Relaxed crystal structures

Mg2V3O8 (C2/m), relaxed in r2SCAN+U:
{"group": "C2/m", "cell": {"a": 10.409, "b": 5.892, "c": 4.78, "beta": 111.37}, "sites": [["Mg", "4i", 0.2724, 0, 0.8414], ["V", "2a", 0, 0, 0], ["V", "4h", 0, 0.2765, 0.5], ["O", "4i", 0.1054, 0, 0.4023], ["O", "4i", 0.3922, 0, 0.5847], ["O", "8j", 0.116, 0.2263, 0.8941]]}
